Relaxed crystal structures

ZnIrTe (F-43m), relaxed in r2SCAN+rVV10:
{"group": "F-43m", "cell": {"a": 6.123}, "sites": [["Zn", "4a", 0, 0, 0], ["Te", "4b", 0.5, 0.5, 0.5], ["Ir", "4c", 0.25, 0.25, 0.25]]}

ZnIr2Te4 (Fd-3m), relaxed in r2SCAN+rVV10:
{"group": "Fd-3m", "origin": 2, "cell": {"a": 11.195}, "sites": [["Zn", "8a", 0.125, 0.125, 0.125], ["Ir", "16d", 0.5, 0.5, 0.5], ["Te", "32e", 0.2635, 0.2635, 0.2635]]}

ZnRh2Te4 (Fd-3m), relaxed in r2SCAN+rVV10:
{"group": "Fd-3m", "origin": 2, "cell": {"a": 11.166}, "sites": [["Zn", "8a", 0.125, 0.125, 0.125], ["Rh", "16d", 0.5, 0.5, 0.5], ["Te", "32e", 0.263, 0.263, 0.263]]}

ZnRu2Te5 (Imm2), relaxed in r2SCAN+rVV10:
{"group": "Imm2", "cell": {"a": 4.077, "b": 17.453, "c": 5.431}, "sites": [["Ru", "4d", 0, 0.1595, 0], ["Te", "4d", 0.5, 0.1166, 0.7311], ["Te", "4d", 0.5, 0.2057, 0.2877], ["Te", "2a", 0, 0, 0.1705], ["Zn", "2b", 0.5, 0, 0.4522]]}

ZnTe (P4/nmm), relaxed in r2SCAN+rVV10:
{"group": "P4/nmm", "origin": 1, "cell": {"a": 4.242, "c": 6.123}, "sites": [["Zn", "2a", 0, 0, 0], ["Te", "2c", 0, 0.5, 0.2713]]}

Zn2Mo5Te12 (Fmm2), relaxed in r2SCAN+rVV10:
{"group": "Fmm2", "cell": {"a": 56.784, "b": 17.684, "c": 6.13}, "sites": [["Mo", "4a", 0, 0, 0], ["Mo", "8c", 0, 0.2, 0], ["Mo", "8c", 0, 0.4, 0], ["Mo", "8d", 0.125, 0, 0.3326], ["Mo", "16e", 0.1248, 0.1999, 0.3343], ["Mo", "16e", 0.125, 0.3998, 0.3328], ["Te", "8d", 0.0316, 0, 0.3333], ["Te", "16e", 0.0316, 0.2, 0.3333], ["Te", "16e", 0.0316, 0.4, 0.3333], ["Te", "8d", 0.0934, 0, -0.0005], ["Te", "16e", 0.0932, 0.1999, 0.0005], ["Te", "16e", 0.0933, 0.4003, 0], ["Te", "8d", 0.1566, 0, -0.0022], ["Te", "16e", 0.1564, 0.2003, 0.0022], ["Te", "16e", 0.1566, 0.4, -0.0008], ["Te", "8d", 0.2207, 0, 0.2621], ["Te", "16e", 0.2208, 0.3334, 0.2544], ["Zn", "8b", 0.25, 0.25, 0.0036], ["Zn", "16e", 0.2496, 0.0832, 0.0087]]}

Zn2Ru5Te12 (Pmn21), relaxed in r2SCAN+rVV10:
{"group": "Pmn2_1", "cell": {"a": 4.043, "b": 69.58, "c": 6.437}, "sites": [["Ru", "2a", 0.5, 0.019, 0.5002], ["Ru", "2a", 0, 0.0571, 0.0002], ["Ru", "2a", 0.5, 0.0951, 0.5002], ["Ru", "2a", 0, 0.1331, 0.0002], ["Ru", "2a", 0.5, 0.1712, 0.5002], ["Ru", "2a", 0, 0.2092, 0.0001], ["Ru", "2a", 0.5, 0.2473, 0.5], ["Ru", "2a", 0, 0.2852, 0.0002], ["Ru", "2a", 0.5, 0.3234, 0.5003], ["Ru", "2a", 0, 0.361, 0.0085], ["Te", "2a", 0.5, 0.0023, 0.8669], ["Te", "2a", 0.5, 0.0357, 0.1335], ["Te", "2a", 0, 0.0403, 0.6335], ["Te", "2a", 0, 0.0738, 0.3669], ["Te", "2a", 0.5, 0.0784, 0.8669], ["Te", "2a", 0.5, 0.1118, 0.1335], ["Te", "2a", 0, 0.1164, 0.6335], ["Te", "2a", 0, 0.1499, 0.3669], ["Te", "2a", 0.5, 0.1544, 0.8669], ["Te", "2a", 0.5, 0.1879, 0.1334], ["Te", "2a", 0, 0.1925, 0.6334], ["Te", "2a", 0, 0.2259, 0.3668], ["Te", "2a", 0.5, 0.2305, 0.8668], ["Te", "2a", 0.5, 0.264, 0.1334], ["Te", "2a", 0, 0.2686, 0.6331], ["Te", "2a", 0, 0.3021, 0.3664], ["Te", "2a", 0.5, 0.3065, 0.8667], ["Te", "2a", 0.5, 0.3402, 0.1314], ["Te", "2a", 0, 0.3445, 0.6432], ["Te", "2a", 0, 0.3762, 0.3736], ["Te", "2a", 0.5, 0.3884, 0.9142], ["Zn", "2a", 0.5, 0.3944, 0.526], ["Te", "2a", 0.5, 0.427, 0.3337], ["Zn", "2a", 0, 0.4216, 0.0754], ["Zn", "2a", 0.5, 0.4561, 0.5865], ["Te", "2a", 0, 0.4528, 0.8389], ["Te", "2a", 0.5, 0.4862, 0.3415], ["Zn", "2a", 0, 0.4832, 0.0855]]}

Zn2Ru5Te12 (Pmn21), relaxed in r2SCAN+rVV10:
{"group": "Pmn2_1", "cell": {"a": 4.065, "b": 82.702, "c": 5.352}, "sites": [["Ru", "2a", 0.5, 0.0193, 0.5103], ["Ru", "2a", 0, 0.058, 0.0103], ["Ru", "2a", 0.5, 0.0967, 0.5103], ["Ru", "2a", 0, 0.1353, 0.0103], ["Ru", "2a", 0.5, 0.174, 0.5104], ["Ru", "2a", 0, 0.2127, 0.0104], ["Ru", "2a", 0.5, 0.2513, 0.5105], ["Ru", "2a", 0, 0.29, 0.0105], ["Ru", "2a", 0.5, 0.3287, 0.5114], ["Ru", "2a", 0, 0.367, 0], ["Te", "2a", 0, 0.0091, 0.231], ["Te", "2a", 0, 0.0296, 0.7895], ["Te", "2a", 0.5, 0.0478, 0.2895], ["Te", "2a", 0.5, 0.0682, 0.731], ["Te", "2a", 0, 0.0864, 0.231], ["Te", "2a", 0, 0.1069, 0.7896], ["Te", "2a", 0.5, 0.1251, 0.2896], ["Te", "2a", 0.5, 0.1456, 0.7311], ["Te", "2a", 0, 0.1638, 0.2311], ["Te", "2a", 0, 0.1842, 0.7897], ["Te", "2a", 0.5, 0.2024, 0.2897], ["Te", "2a", 0.5, 0.2229, 0.7312], ["Te", "2a", 0, 0.2411, 0.2312], ["Te", "2a", 0, 0.2616, 0.7897], ["Te", "2a", 0.5, 0.2798, 0.2897], ["Te", "2a", 0.5, 0.3003, 0.7312], ["Te", "2a", 0, 0.3184, 0.2319], ["Te", "2a", 0, 0.3388, 0.7905], ["Te", "2a", 0.5, 0.3573, 0.2867], ["Te", "2a", 0.5, 0.3768, 0.7293], ["Te", "2a", 0, 0.3983, 0.1815], ["Zn", "2a", 0.5, 0.403, 0.4626], ["Te", "2a", 0.5, 0.4303, 0.6842], ["Zn", "2a", 0, 0.4269, -0.032], ["Te", "2a", 0, 0.4565, 0.1745], ["Zn", "2a", 0.5, 0.4584, 0.4591], ["Te", "2a", 0.5, 0.4864, 0.6786], ["Zn", "2a", 0, 0.485, -0.0358]]}

Zn3Ru8Te19 (Pmn21), relaxed in r2SCAN+rVV10:
{"group": "Pmn2_1", "cell": {"a": 4.063, "b": 65.205, "c": 5.351}, "sites": [["Ru", "2a", 0.5, 0.0245, 0.5102], ["Ru", "2a", 0, 0.0736, 0.0102], ["Ru", "2a", 0.5, 0.1226, 0.5103], ["Ru", "2a", 0, 0.1717, 0.0103], ["Ru", "2a", 0.5, 0.2207, 0.5104], ["Ru", "2a", 0, 0.2698, 0.0104], ["Ru", "2a", 0.5, 0.3189, 0.5113], ["Ru", "2a", 0, 0.3674, 0], ["Te", "2a", 0, 0.0115, 0.2309], ["Te", "2a", 0, 0.0375, 0.7896], ["Te", "2a", 0.5, 0.0606, 0.2896], ["Te", "2a", 0.5, 0.0866, 0.7309], ["Te", "2a", 0, 0.1096, 0.2309], ["Te", "2a", 0, 0.1356, 0.7896], ["Te", "2a", 0.5, 0.1587, 0.2896], ["Te", "2a", 0.5, 0.1847, 0.731], ["Te", "2a", 0, 0.2077, 0.231], ["Te", "2a", 0, 0.2337, 0.7896], ["Te", "2a", 0.5, 0.2568, 0.2896], ["Te", "2a", 0.5, 0.2828, 0.731], ["Te", "2a", 0, 0.3058, 0.2317], ["Te", "2a", 0, 0.3316, 0.7904], ["Te", "2a", 0.5, 0.3551, 0.2868], ["Te", "2a", 0.5, 0.3799, 0.7292], ["Te", "2a", 0, 0.4071, 0.1817], ["Zn", "2a", 0.5, 0.4132, 0.4628], ["Te", "2a", 0.5, 0.4478, 0.6837], ["Zn", "2a", 0, 0.4432, 0.9671], ["Te", "2a", 0, 0.4806, 0.1762], ["Zn", "2a", 0.5, 0.4838, 0.4602]]}

Zn3Ru8Te19 (Pmn21), relaxed in r2SCAN:
{"group": "Pmn2_1", "cell": {"a": 4.08, "b": 65.439, "c": 5.377}, "sites": [["Ru", "2a", 0.5, 0.0245, 0.5107], ["Ru", "2a", 0, 0.0736, 0.0107], ["Ru", "2a", 0.5, 0.1226, 0.5106], ["Ru", "2a", 0, 0.1716, 0.0105], ["Ru", "2a", 0.5, 0.2207, 0.5104], ["Ru", "2a", 0, 0.2697, 0.0102], ["Ru", "2a", 0.5, 0.3188, 0.5109], ["Ru", "2a", 0, 0.3673, -0.0011], ["Te", "2a", 0, 0.0115, 0.2315], ["Te", "2a", 0, 0.0375, 0.7899], ["Te", "2a", 0.5, 0.0606, 0.2899], ["Te", "2a", 0.5, 0.0865, 0.7315], ["Te", "2a", 0, 0.1096, 0.2314], ["Te", "2a", 0, 0.1356, 0.7898], ["Te", "2a", 0.5, 0.1587, 0.2897], ["Te", "2a", 0.5, 0.1846, 0.7313], ["Te", "2a", 0, 0.2077, 0.2312], ["Te", "2a", 0, 0.2336, 0.7895], ["Te", "2a", 0.5, 0.2567, 0.2893], ["Te", "2a", 0.5, 0.2827, 0.731], ["Te", "2a", 0, 0.3057, 0.2315], ["Te", "2a", 0, 0.3315, 0.7897], ["Te", "2a", 0.5, 0.355, 0.2859], ["Te", "2a", 0.5, 0.3797, 0.7287], ["Te", "2a", 0, 0.4071, 0.1812], ["Zn", "2a", 0.5, 0.413, 0.4618], ["Te", "2a", 0.5, 0.4477, 0.6838], ["Zn", "2a", 0, 0.4433, 0.9664], ["Te", "2a", 0, 0.4807, 0.1769], ["Zn", "2a", 0.5, 0.4837, 0.46]]}

Zn3Ru8Te19 (Cmc21), relaxed in r2SCAN+rVV10:
{"group": "Cmc2_1", "cell": {"a": 65.54, "b": 6.465, "c": 6.48}, "sites": [["Zn", "4a", 0, 0.6965, 0], ["Te", "4a", 0, 0.6876, 0.3954], ["Zn", "8b", 0.0355, 0.1976, 0.013], ["Te", "8b", 0.0388, 0.1825, 0.406], ["Ru", "8b", 0.0798, 0.2567, 0.5076], ["Te", "8b", 0.0681, 0.3786, 0.8693], ["Te", "8b", 0.0911, 0.1194, 0.132], ["Ru", "8b", 0.1279, 0.7501, 0.5], ["Te", "8b", 0.116, 0.6234, 0.1262], ["Te", "8b", 0.1404, 0.8777, 0.8721], ["Ru", "8b", 0.1768, 0.2499, 0.5002], ["Te", "8b", 0.1645, 0.3769, 0.8734], ["Te", "8b", 0.1891, 0.1229, 0.1272], ["Ru", "8b", 0.2256, 0.75, 0.5002], ["Te", "8b", 0.2133, 0.6229, 0.1274], ["Te", "8b", 0.2379, 0.877, 0.8733]]}

Zn3Ru8Te19 (Cmc21), relaxed in r2SCAN+rVV10:
{"group": "Cmc2_1", "cell": {"a": 4.063, "b": 107.469, "c": 6.492}, "sites": [["Ru", "4a", 0.5, 0.2623, 0.4939], ["Ru", "4a", 0, 0.2868, -0.0061], ["Ru", "4a", 0.5, 0.3113, 0.4939], ["Ru", "4a", 0, 0.3358, -0.0061], ["Ru", "4a", 0.5, 0.3603, 0.4938], ["Ru", "4a", 0, 0.3847, -0.0061], ["Ru", "4a", 0.5, 0.4094, 0.4938], ["Ru", "4a", 0, 0.4336, 0], ["Te", "4a", 0.5, 0.2515, 0.8601], ["Te", "4a", 0.5, 0.273, 0.1277], ["Te", "4a", 0, 0.276, 0.6277], ["Te", "4a", 0, 0.2975, 0.3601], ["Te", "4a", 0.5, 0.3005, 0.8601], ["Te", "4a", 0.5, 0.322, 0.1277], ["Te", "4a", 0, 0.325, 0.6277], ["Te", "4a", 0, 0.3465, 0.3601], ["Te", "4a", 0.5, 0.3495, 0.8601], ["Te", "4a", 0.5, 0.371, 0.1277], ["Te", "4a", 0, 0.374, 0.6274], ["Te", "4a", 0, 0.3956, 0.3599], ["Te", "4a", 0.5, 0.3984, 0.8597], ["Te", "4a", 0.5, 0.42, 0.1253], ["Te", "4a", 0, 0.4231, 0.6336], ["Te", "4a", 0, 0.4438, 0.3598], ["Te", "4a", 0.5, 0.4493, 0.8974], ["Zn", "4a", 0.5, 0.455, 0.5169], ["Zn", "4a", 0.5, 0.4729, 1.0013], ["Te", "4a", 0.5, 0.4775, 0.39], ["Te", "4a", 0, 0.4866, 0.8954], ["Zn", "4a", 0, 0.4903, 0.5087]]}
